Relaxed structures: Pnma PdSi(011) on I4/mmm Sr2TiO4(001)

3 cells of PdSi(011) on 8 of Sr2TiO4(001), with [100] along [1-10]; the film is strained by +4.1% and −2.0% in the plane and −0.9% along its normal. The learned potential PET-MAD placed the film on the substrate, for up to three pairs of terminations. DFT then relaxed up to 6 Å on each side of the interface, with the rest of the substrate held and the rest of the film rigid, and the same atoms of each slab alone.

The interface (96 O, 48 Pd, 48 Si, 48 Sr and 24 Ti atoms), relaxed in r2SCAN+rVV10:
264
Lattice="3.8813 3.8813 0 -15.5252 15.5252 0 0 0 43.2" pbc="T T F"
O -0.007 3.88 7.069
O 3.875 3.88 7.069
O -3.888 7.762 7.069
O -0.007 7.762 7.069
O -7.769 11.643 7.069
O -3.888 11.643 7.069
O -11.651 15.524 7.069
O -7.769 15.524 7.069
Sr -1.936 1.946 7.236
Sr 1.946 1.946 7.236
Sr -5.817 5.828 7.236
Sr -1.936 5.828 7.236
Sr -9.698 9.709 7.236
Sr -5.817 9.709 7.236
Sr -13.58 13.59 7.236
Sr -9.698 13.59 7.236
Ti 0.002 0.004 9.009
O -0.003 1.942 9.021
Ti -3.879 3.885 9.009
O -1.944 3.882 9.023
Ti 0.002 3.885 9.009
O 1.937 3.882 9.023
O -3.884 5.823 9.021
O -0.003 5.823 9.021
Ti -7.76 7.767 9.009
O -5.825 7.764 9.023
Ti -3.879 7.767 9.009
O -1.944 7.764 9.023
O -7.766 9.704 9.021
O -3.884 9.704 9.021
Ti -11.642 11.648 9.009
O -9.707 11.645 9.023
Ti -7.76 11.648 9.009
O -5.825 11.645 9.023
O -11.647 13.585 9.021
O -7.766 13.585 9.021
O -13.588 15.526 9.023
Ti -11.642 15.529 9.009
O -9.707 15.526 9.023
O -11.647 17.467 9.021
Sr -1.939 1.944 10.868
Sr 1.942 1.944 10.868
Sr -5.82 5.825 10.868
Sr -1.939 5.825 10.868
Sr -9.702 9.706 10.868
Sr -5.82 9.706 10.868
Sr -13.583 13.588 10.868
Sr -9.702 13.588 10.868
O -0.005 3.882 11.022
O 3.876 3.882 11.022
O -3.886 7.763 11.022
O -0.005 7.763 11.022
O -7.768 11.645 11.022
O -3.886 11.645 11.022
O -11.649 15.526 11.022
O -7.768 15.526 11.022
O -1.941 1.941 13.335
O 1.941 1.941 13.335
O -5.822 5.822 13.335
O -1.941 5.822 13.335
O -9.703 9.703 13.335
O -5.822 9.703 13.335
O -13.585 13.585 13.335
O -9.703 13.585 13.335
Sr 0 0 13.494
Sr -3.881 3.881 13.494
Sr 0 3.881 13.494
Sr -7.763 7.763 13.494
Sr -3.881 7.763 13.494
Sr -11.644 11.644 13.494
Sr -7.763 11.644 13.494
Sr -11.644 15.525 13.494
Ti -1.941 1.941 15.325
O 0 1.941 15.325
Ti 1.941 1.941 15.325
O -1.941 3.881 15.325
O 1.941 3.881 15.325
Ti -5.822 5.822 15.325
O -3.881 5.822 15.325
Ti -1.941 5.822 15.325
O 0 5.822 15.325
O -5.822 7.763 15.325
O -1.941 7.763 15.325
Ti -9.703 9.703 15.325
O -7.763 9.703 15.325
Ti -5.822 9.703 15.325
O -3.881 9.703 15.325
O -9.703 11.644 15.325
O -5.822 11.644 15.325
Ti -13.585 13.585 15.325
O -11.644 13.585 15.325
Ti -9.703 13.585 15.325
O -7.763 13.585 15.325
O -13.585 15.525 15.325
O -9.703 15.525 15.325
O -11.644 17.466 15.325
Sr 0 0 17.156
Sr -3.881 3.881 17.156
Sr 0 3.881 17.156
Sr -7.763 7.763 17.156
Sr -3.881 7.763 17.156
Sr -11.644 11.644 17.156
Sr -7.763 11.644 17.156
Sr -11.644 15.525 17.156
O -1.941 1.941 17.315
O 1.941 1.941 17.315
O -5.822 5.822 17.315
O -1.941 5.822 17.315
O -9.703 9.703 17.315
O -5.822 9.703 17.315
O -13.585 13.585 17.315
O -9.703 13.585 17.315
O 0.004 0.004 19.6
O -0.013 3.921 19.592
O -3.829 7.731 19.597
O -3.884 11.642 19.6
O -7.802 11.659 19.593
O -11.613 15.475 19.596
O -0.061 7.692 19.66
O -11.571 11.705 19.66
Sr -1.966 5.792 19.783
Sr 1.912 5.801 19.799
Sr -9.682 9.733 19.798
Sr -5.816 9.701 19.761
Sr -1.953 9.664 19.8
Sr -13.545 13.599 19.8
Sr -9.672 13.61 19.783
Sr -13.581 17.461 19.761
Ti -0.023 3.836 21.425
Ti -3.919 7.73 21.434
Ti -7.717 11.668 21.426
Ti -11.61 15.565 21.433
O 0.016 1.952 21.569
O -1.925 3.808 21.638
O -3.947 5.823 21.648
O -5.804 7.77 21.557
O -3.866 9.641 21.642
O -5.833 11.629 21.569
O -7.688 13.57 21.639
O -13.521 15.511 21.642
O -9.704 15.592 21.646
O -11.651 17.45 21.556
O 1.889 3.887 21.652
Ti -0.051 7.698 21.735
Ti -7.758 7.76 21.655
O -7.767 9.756 21.652
Ti -11.578 11.696 21.735
Ti -15.521 15.521 21.655
O -0.05 5.723 21.771
O -2.027 7.701 21.776
O -9.603 11.695 21.773
O -11.581 13.672 21.774
Sr -2.061 5.695 23.387
Sr -5.814 9.701 23.381
Sr -9.576 13.707 23.387
Sr -13.581 17.459 23.381
O -3.817 3.905 23.535
O -3.876 11.63 23.475
O -15.51 15.521 23.475
O -7.788 15.465 23.535
Sr -2.031 9.649 23.645
Sr -13.527 13.675 23.645
Sr 1.905 5.726 23.659
Sr -9.605 9.74 23.659
O 0.015 3.421 24.114
O -4.33 7.757 24.069
O -7.3 11.631 24.114
O -11.636 15.976 24.069
Si 0.319 3.257 25.748
Si -4.472 8.024 25.713
Si -7.135 11.327 25.749
Si -11.903 16.118 25.713
Si -1.587 6.263 26.197
Si -10.141 13.233 26.197
Pd 2.61 3.214 26.537
Pd -7.092 9.037 26.537
Pd -4.65 10.34 26.657
Pd -14.218 16.297 26.657
Pd -1.823 3.909 26.816
Pd -2.457 8.478 26.843
Pd -7.787 13.47 26.817
Pd -12.356 14.103 26.843
Pd 0.63 5.298 26.986
Pd -9.175 11.016 26.986
Pd -3.883 5.996 27.06
Pd -9.874 15.53 27.06
Si -6.185 6.911 27.308
Si -10.789 17.831 27.307
Si -0.895 1.595 27.351
Si -5.474 12.542 27.351
Si -0.217 7.533 27.652
Si -11.411 11.864 27.652
Si -5.825 9.166 28.632
Si -13.044 17.472 28.632
Si -0.594 4.016 28.84
Si -7.894 12.241 28.841
Si -2.651 7.142 28.857
Si -11.02 14.298 28.856
Pd 1.712 4.191 29.496
Pd -2.866 4.81 29.54
Pd -3.529 9.396 29.489
Pd -8.069 9.935 29.497
Pd -8.688 14.513 29.54
Pd -13.274 15.177 29.489
Pd 0.213 1.791 29.66
Pd -5.005 7.002 29.709
Pd -5.669 11.435 29.66
Pd -10.88 16.653 29.708
Pd -0.471 6.324 29.88
Pd -10.202 12.118 29.881
Si -7.235 7.783 30.515
Si -11.661 18.882 30.517
Si -2.013 2.586 30.558
Si -1.33 8.59 30.563
Si -12.468 12.978 30.561
Si -6.463 13.66 30.559
Si 1.336 3.142 31.697
Si -1.846 5.136 31.698
Si -3.839 8.317 31.697
Si -7.021 10.311 31.698
Si -9.014 13.492 31.697
Si -12.196 15.486 31.698
Pd 0.473 5.373 32.434
Pd -4.078 6 32.439
Pd -4.703 10.548 32.434
Pd -9.253 11.175 32.439
Pd -9.878 15.723 32.434
Pd -14.428 16.351 32.439
Pd -0.973 2.964 32.731
Pd -1.667 7.446 32.733
Pd -6.148 8.139 32.731
Pd -6.842 12.621 32.733
Pd -11.323 13.315 32.731
Pd -12.017 17.796 32.733
Si -3.236 3.813 33.463
Si 2.661 4.534 33.465
Si -8.411 8.988 33.463
Si -2.514 9.709 33.465
Si -13.586 14.163 33.463
Si -7.689 14.884 33.465
Si 0.208 4.233 34.687
Si -2.933 6.266 34.692
Si -4.968 9.408 34.687
Si -8.108 11.441 34.692
Si -10.143 14.583 34.687
Si -13.283 16.616 34.692
Pd -0.03 1.893 35.263
Pd -0.591 6.504 35.262
Pd -5.205 7.068 35.263
Pd -5.766 11.679 35.262
Pd -10.38 12.243 35.263
Pd -10.941 16.854 35.262
Pd 2.467 3.366 35.54
Pd -2.066 4.009 35.534
Pd -2.708 8.541 35.54
Pd -7.241 9.184 35.534
Pd -7.883 13.716 35.54
Pd -12.416 14.359 35.534
Si -4.281 4.905 36.248
Si 1.573 5.583 36.245
Si -9.456 10.08 36.248
Si -3.603 10.758 36.245
Si -14.631 15.255 36.248
Si -8.778 15.933 36.245

The strained slab of Pnma PdSi(011) alone (48 Pd and 48 Si atoms), relaxed in r2SCAN+rVV10:
96
Lattice="3.8813 3.8813 0 -15.5252 15.5252 0 0 0 24" pbc="T T F"
Si 0.35 2.924 6.776
Si -1.629 6.12 6.776
Si -4.825 8.099 6.776
Si -6.804 11.295 6.777
Si -10 13.274 6.776
Si -11.98 16.47 6.777
Pd 2.653 3.161 7.59
Pd -1.866 3.817 7.59
Pd -2.522 8.336 7.59
Pd -7.041 8.992 7.59
Pd -7.697 13.511 7.59
Pd -12.216 14.167 7.59
Pd 0.569 5.18 7.819
Pd -3.885 5.901 7.819
Pd -4.606 10.355 7.819
Pd -9.06 11.076 7.819
Pd -9.781 15.53 7.819
Pd -14.235 16.251 7.819
Si -0.975 1.564 8.367
Si -6.15 6.739 8.367
Si -0.269 7.444 8.368
Si -11.325 11.914 8.367
Si -5.444 12.619 8.368
Si -10.62 17.794 8.368
Si -0.617 3.96 9.615
Si -2.665 7.086 9.615
Si -5.792 9.135 9.615
Si -7.84 12.261 9.615
Si -10.967 14.31 9.615
Si -13.015 17.436 9.615
Pd 1.69 4.173 10.367
Pd -2.878 4.779 10.367
Pd -3.485 9.348 10.367
Pd -8.053 9.954 10.367
Pd -8.66 14.523 10.367
Pd -13.229 15.129 10.367
Pd 0.19 1.782 10.657
Pd -0.488 6.28 10.657
Pd -4.985 6.957 10.657
Pd -5.663 11.456 10.657
Pd -10.16 12.132 10.657
Pd -10.838 16.631 10.657
Si -2.049 2.6 11.408
Si -7.224 7.775 11.408
Si -1.305 8.519 11.41
Si -12.399 12.95 11.408
Si -6.48 13.694 11.411
Si -11.656 18.869 11.41
Si 1.338 3.137 12.563
Si -1.843 5.131 12.564
Si -3.837 8.312 12.563
Si -7.019 10.306 12.564
Si -9.012 13.487 12.563
Si -12.194 15.481 12.564
Pd 0.475 5.368 13.3
Pd -4.076 5.995 13.305
Pd -4.7 10.543 13.3
Pd -9.251 11.17 13.305
Pd -9.875 15.718 13.3
Pd -14.426 16.345 13.305
Pd -0.971 2.959 13.597
Pd -1.665 7.441 13.599
Pd -6.146 8.134 13.597
Pd -6.84 12.616 13.599
Pd -11.321 13.309 13.597
Pd -12.015 17.791 13.599
Si -3.234 3.808 14.329
Si 2.663 4.529 14.331
Si -8.409 8.983 14.329
Si -2.512 9.704 14.331
Si -13.584 14.158 14.329
Si -7.687 14.879 14.331
Si 0.21 4.228 15.553
Si -2.93 6.261 15.558
Si -4.965 9.402 15.553
Si -8.105 11.436 15.558
Si -10.14 14.578 15.553
Si -13.281 16.611 15.558
Pd -0.028 1.888 16.129
Pd -0.589 6.499 16.128
Pd -5.203 7.063 16.129
Pd -5.764 11.674 16.128
Pd -10.378 12.238 16.129
Pd -10.939 16.849 16.128
Pd 2.47 3.361 16.406
Pd -2.064 4.003 16.401
Pd -2.706 8.536 16.406
Pd -7.239 9.178 16.401
Pd -7.881 13.711 16.406
Pd -12.414 14.354 16.401
Si -4.279 4.9 17.114
Si 1.575 5.578 17.111
Si -9.454 10.075 17.114
Si -3.6 10.753 17.111
Si -14.629 15.25 17.114
Si -8.775 15.928 17.111
